Relaxed surfaces of GeCd2S4 (I-4)

Miller indices refer to the conventional cell with roughly a = 5.5 Å, c = 10.9 Å. A slab's termination, or an adsorbate's site, needn't be the most stable one. Unless it was free, the lattice is the bulk crystal's, which may come from another functional.

A (001) slab (12 Cd, 6 Ge and 24 S atoms), relaxed in r2SCAN with the first 16 atoms held:
42
Lattice="7.7713 0 0 0 7.7713 0 0 0 31.0318" pbc="T T F"
Cd 5.828 1.943 12.741
Cd 1.943 5.828 12.741
S 3.706 1.738 14.131
S 0.18 2.148 14.131
S 7.591 5.623 14.131
S 4.065 6.034 14.131
Cd 0 0 15.516
Ge 3.886 0 15.516
Ge 0 3.886 15.516
Cd 3.886 3.886 15.516
S 5.623 0.18 16.901
S 6.034 3.706 16.901
S 1.738 4.065 16.901
S 2.148 7.591 16.901
Cd 1.943 1.943 18.291
Cd 5.828 5.828 18.291
Cd 5.828 5.828 8.318
S 7.767 1.635 8.484
S 3.89 2.25 8.484
S 3.526 5.693 8.659
S 0.36 5.963 8.659
Ge 0.066 0.083 9.976
Cd 3.821 0.257 9.97
Cd 0.065 3.629 9.97
Ge 3.819 3.802 9.976
S 5.63 4.063 11.291
S 6.027 7.594 11.291
S 1.738 0.211 11.439
S 2.147 3.675 11.439
S 3.676 5.624 19.595
S 0.21 6.033 19.595
S 7.594 1.745 19.741
S 4.063 2.141 19.741
Cd 0.257 3.951 21.063
Ge 3.803 3.951 21.057
Ge 0.083 7.706 21.057
Cd 3.629 7.706 21.063
S 5.694 4.245 22.374
S 5.963 7.412 22.374
S 1.635 0.005 22.549
S 2.251 3.881 22.549
Cd 5.828 1.943 22.72

A (100) slab (8 Cd, 4 Ge and 16 S atoms), relaxed in r2SCAN:
28
Lattice="5.4951 0 0 0 11.1012 0 0 0 25.915" pbc="T T F"
S 1.434 1.169 6.922
S 3.928 4.38 7.401
Cd 0.026 2.583 8.229
Cd 2.466 0.423 8.911
Ge 3.092 5.142 9.156
S 4.071 6.92 9.975
S 1.439 4.157 10.083
S 1.104 9.719 10.211
S 4.254 1.441 10.352
Ge 5.46 0.007 11.523
Cd 2.707 8.359 11.624
Cd 0.063 5.602 11.679
S 1.342 1.411 12.616
S 4.385 9.752 12.94
S 3.858 4.202 12.975
S 1.405 6.961 13.299
Cd 2.684 0.052 14.236
Cd 0.041 2.809 14.291
Ge 2.782 5.558 14.392
S 3.989 6.991 15.563
S 1.644 4.168 15.704
S 1.308 9.707 15.832
S 4.172 1.369 15.94
Ge 5.15 10.693 16.759
Cd 0.282 5.973 17.004
Cd 2.722 8.133 17.686
S 4.315 9.931 18.514
S 1.313 6.72 18.993

A (001) slab (12 Cd, 6 Ge and 24 S atoms), relaxed in r2SCAN with the first 14 atoms held:
42
Lattice="5.4951 0 0 0 10.9903 0 0 0 29.6418" pbc="T T F"
S 1.646 1.392 12.741
S 3.849 4.103 12.741
S 1.646 6.887 12.741
S 3.849 9.598 12.741
Cd 0 0 14.126
Ge 2.748 2.748 14.126
Cd 0 5.495 14.126
Ge 2.748 8.243 14.126
S 4.103 1.646 15.511
S 1.392 3.849 15.511
S 4.103 7.141 15.511
S 1.392 9.344 15.511
Cd 2.748 0 16.901
Cd 2.748 5.495 16.901
S 1.456 6.387 7.061
S 4.039 10.098 7.061
S 0.673 1.949 7.401
S 4.822 3.546 7.401
Cd 2.748 8.243 8.209
Ge 5.179 0.047 8.623
Ge 0.316 5.448 8.623
Cd 2.748 2.748 8.824
S 4.25 6.589 9.729
S 1.245 9.897 9.729
S 3.994 1.065 10.203
S 1.501 4.43 10.203
Cd 0 8.243 11.277
Cd 0 2.748 11.384
S 1.01 1.317 18.264
S 4.485 4.178 18.264
S 1.176 6.921 18.287
S 4.319 9.565 18.287
Cd 2.748 2.748 19.446
Ge 5.48 5.665 19.663
Ge 0.015 10.82 19.663
Cd 2.748 8.243 19.904
S 3.98 1.001 21
S 1.515 4.495 21
S 4.278 6.656 21.151
S 1.217 9.83 21.151
Cd 0 2.748 21.396
Cd 0 8.243 23.985

A (112) slab (8 Cd, 4 Ge and 16 S atoms), relaxed in r2SCAN with the first 10 atoms held:
28
Lattice="6.7755 0 0 0 7.7713 0 0 0 27.0891" pbc="T T F"
Ge 2.319 0 11.315
Cd 2.319 3.886 11.315
Cd 5.707 5.828 11.315
S 2.457 7.591 13.533
S 5.834 2.148 13.556
S 2.222 4.065 13.869
S 5.628 5.623 13.851
Cd 0.09 0 14.498
Cd 3.478 1.943 14.498
Ge 0.09 3.886 14.498
S 3.651 1.969 7.207
S 3.341 5.364 7.209
S 6.646 4.133 7.275
Ge 4.656 3.844 8.093
Cd 1.447 2.573 8.21
Cd 3.955 7.459 8.243
S 4.692 3.704 10.353
S 1.293 6.042 10.35
S 1.087 1.74 10.602
S 4.446 0.173 10.674
S 3.505 6.101 16.157
S 0.169 3.756 16.735
S 6.692 0.254 17.039
S 3.498 1.75 17.188
Cd 1.25 5.968 17.171
Ge 4.547 7.507 17.57
Cd 4.534 4.187 17.668
S 4.573 6.213 19.348

A (103) slab (8 Cd, 4 Ge and 16 S atoms), relaxed in r2SCAN with the first 12 atoms held:
28
Lattice="5.4951 0 0 -2.7476 9.9374 0 0 0 25.744" pbc="T T F"
Ge 0 6.201 10.651
S -1.356 7.888 11.185
Cd 2.748 0.092 11.418
S 1.101 1.993 11.814
Cd 2.748 3.922 12.186
S 1.356 6.061 12.415
S 1.646 9.682 13.329
Ge 0 1.643 13.72
S 4.139 3.33 14.254
Cd 0 5.472 14.488
S -1.646 7.373 14.884
Cd 0 9.301 15.255
S -1.293 8.997 7.117
S 1.656 2.668 7.229
Ge 2.387 0.784 7.892
Cd 2.512 4.447 8.704
S 1.093 6.522 8.692
Cd 2.717 8.441 9.135
S 4.057 0.762 9.283
S -1.052 4.256 10.228
S 1.353 1.505 15.445
S 1.62 5.161 16.408
Ge 2.759 7.057 16.859
S 1.409 8.81 17.263
Cd -0.193 1.116 17.501
Cd -0.315 4.787 18.163
S -1.51 6.92 18.607
S 4.563 2.681 19.073

A (213) slab (10 Cd, 5 Ge and 20 S atoms), relaxed in r2SCAN with the first 14 atoms held:
35
Lattice="6.7755 0 0 2.2284 12.0838 0 0 0 26.027" pbc="T T F"
S 1.287 4.392 11.284
Cd 2.319 2.071 11.627
Cd 5.707 3.946 12.139
S 4.45 6.159 12.091
S 7.856 7.666 12.484
Ge 2.319 5.82 12.651
S 4.686 9.649 12.695
S 8.063 11.888 13.332
Cd 2.319 9.568 13.674
S 2.222 1.572 14.138
Cd 5.707 11.442 14.186
S 5.628 3.079 14.531
Ge 6.866 1.233 14.698
S 2.457 5.062 14.743
S 3.839 1.269 7.343
S 6.767 3.487 8.115
S 3.447 4.678 8.055
Cd 1.601 1.681 8.199
Ge 4.7 2.902 8.511
S 3.573 8.891 9.255
Cd 4.01 6.395 9.599
S 6.607 10.801 9.796
Cd 8.12 9.022 10.336
S 1.082 0.162 10.374
Ge 4.611 10.456 10.554
S 4.669 2.194 10.724
S 5.783 7.258 14.717
Cd 6.807 5.014 15.71
Cd 3.58 7.004 15.754
S 2.082 8.936 16.224
Ge 6.729 8.114 16.51
S 5.634 10.103 16.787
S 0.355 0.861 16.873
Cd 7.681 11.321 17.025
S 6.751 6.446 17.904
